Relaxed structures: Hf3ZrCN3

Biaxial strain was applied to Hf3ZrCN3 in the (110) plane. Positive strain is tensile. Indices refer to the conventional cell of the ordered crystal (Pm-3m). The atoms and the rest of the lattice relaxed, so that the only stress is the imposed one.

Hf3ZrCN3 (Pm-3m), -0.8% biaxial strain in the (110) plane, relaxed in r2SCAN:
{"group": "Cmmm", "cell": {"a": 6.41, "b": 6.493, "c": 4.533}, "sites": [["C", "2c", 0, 0.5, 0.5], ["Hf", "2b", 0, 0.5, 0], ["Hf", "4f", 0.25, 0.25, 0.5], ["N", "2d", 0, 0, 0.5], ["N", "4e", 0.25, 0.25, 0], ["Zr", "2a", 0, 0, 0]]}

Hf3ZrCN3 (Pm-3m), -0.8% biaxial strain in the (110) plane, relaxed in PBEsol:
{"group": "Cmmm", "cell": {"a": 6.371, "b": 6.455, "c": 4.505}, "sites": [["C", "2c", 0, 0.5, 0.5], ["Hf", "2b", 0, 0.5, 0], ["Hf", "4f", 0.25, 0.25, 0.5], ["N", "2d", 0, 0, 0.5], ["N", "4e", 0.25, 0.25, 0], ["Zr", "2a", 0, 0, 0]]}

Hf3ZrCN3 (Pm-3m), -0.8% biaxial strain in the (110) plane, relaxed in HSE06:
{"group": "Cmmm", "cell": {"a": 6.399, "b": 6.478, "c": 4.524}, "sites": [["C", "2c", 0, 0.5, 0.5], ["Hf", "2b", 0, 0.5, 0], ["Hf", "4f", 0.25, 0.25, 0.5], ["N", "2d", 0, 0, 0.5], ["N", "4e", 0.25, 0.25, 0], ["Zr", "2a", 0, 0, 0]]}

Hf3ZrCN3 (Pm-3m), +0.8% biaxial strain in the (110) plane, relaxed in r2SCAN:
{"group": "Cmmm", "cell": {"a": 6.433, "b": 6.514, "c": 4.606}, "sites": [["C", "2c", 0, 0.5, 0.5], ["Hf", "2b", 0, 0.5, 0], ["Hf", "4f", 0.25, 0.25, 0.5], ["N", "2d", 0, 0, 0.5], ["N", "4e", 0.25, 0.25, 0], ["Zr", "2a", 0, 0, 0]]}

Hf3ZrCN3 (Pm-3m), +0.8% biaxial strain in the (110) plane, relaxed in PBEsol:
{"group": "Cmmm", "cell": {"a": 6.392, "b": 6.474, "c": 4.578}, "sites": [["C", "2c", 0, 0.5, 0.5], ["Hf", "2b", 0, 0.5, 0], ["Hf", "4f", 0.25, 0.25, 0.5], ["N", "2d", 0, 0, 0.5], ["N", "4e", 0.25, 0.25, 0], ["Zr", "2a", 0, 0, 0]]}

Hf3ZrCN3 (Pm-3m), +0.8% biaxial strain in the (110) plane, relaxed in HSE06:
{"group": "Cmmm", "cell": {"a": 6.423, "b": 6.502, "c": 4.597}, "sites": [["C", "2c", 0, 0.5, 0.5], ["Hf", "2b", 0, 0.5, 0], ["Hf", "4f", 0.25, 0.25, 0.5], ["N", "2d", 0, 0, 0.5], ["N", "4e", 0.25, 0.25, 0], ["Zr", "2a", 0, 0, 0]]}

Hf3ZrCN3 (Pm-3m), +1.6% biaxial strain in the (110) plane, relaxed in r2SCAN:
{"group": "Cmmm", "cell": {"a": 6.405, "b": 6.565, "c": 4.642}, "sites": [["C", "2c", 0, 0.5, 0.5], ["Hf", "2b", 0, 0.5, 0], ["Hf", "4f", 0.25, 0.25, 0.5], ["N", "2d", 0, 0, 0.5], ["N", "4e", 0.25, 0.25, 0], ["Zr", "2a", 0, 0, 0]]}

Hf3ZrCN3 (Pm-3m), +1.6% biaxial strain in the (110) plane, relaxed in PBEsol:
{"group": "Cmmm", "cell": {"a": 6.363, "b": 6.525, "c": 4.614}, "sites": [["C", "2c", 0, 0.5, 0.5], ["Hf", "2b", 0, 0.5, 0], ["Hf", "4f", 0.25, 0.25, 0.5], ["N", "2d", 0, 0, 0.5], ["N", "4e", 0.25, 0.25, 0], ["Zr", "2a", 0, 0, 0]]}

Hf3ZrCN3 (Pm-3m), +1.6% biaxial strain in the (110) plane, relaxed in HSE06:
{"group": "Cmmm", "cell": {"a": 6.397, "b": 6.553, "c": 4.634}, "sites": [["C", "2c", 0, 0.5, 0.5], ["Hf", "2b", 0, 0.5, 0], ["Hf", "4f", 0.25, 0.25, 0.5], ["N", "2d", 0, 0, 0.5], ["N", "4e", 0.25, 0.25, 0], ["Zr", "2a", 0, 0, 0]]}

Hf3ZrCN3 (Pm-3m), +1.6% biaxial strain in the (110) plane, other dimensions held, relaxed in r2SCAN:
{"group": "Cmmm", "cell": {"a": 6.462, "b": 6.565, "c": 4.642}, "sites": [["C", "2c", 0, 0.5, 0.5], ["Hf", "2b", 0, 0.5, 0], ["Hf", "4f", 0.25, 0.25, 0.5], ["N", "2d", 0, 0, 0.5], ["N", "4e", 0.25, 0.25, 0], ["Zr", "2a", 0, 0, 0]]}

Hf3ZrCN3 (Pm-3m), +1.6% biaxial strain in the (110) plane, other dimensions held, relaxed in PBEsol:
{"group": "Cmmm", "cell": {"a": 6.422, "b": 6.525, "c": 4.614}, "sites": [["C", "2c", 0, 0.5, 0.5], ["Hf", "2b", 0, 0.5, 0], ["Hf", "4f", 0.25, 0.25, 0.5], ["N", "2d", 0, 0, 0.5], ["N", "4e", 0.25, 0.25, 0], ["Zr", "2a", 0, 0, 0]]}

Hf3ZrCN3 (Pm-3m), +1.6% biaxial strain in the (110) plane, other dimensions held, relaxed in HSE06:
{"group": "Cmmm", "cell": {"a": 6.45, "b": 6.553, "c": 4.634}, "sites": [["C", "2c", 0, 0.5, 0.5], ["Hf", "2b", 0, 0.5, 0], ["Hf", "4f", 0.25, 0.25, 0.5], ["N", "2d", 0, 0, 0.5], ["N", "4e", 0.25, 0.25, 0], ["Zr", "2a", 0, 0, 0]]}
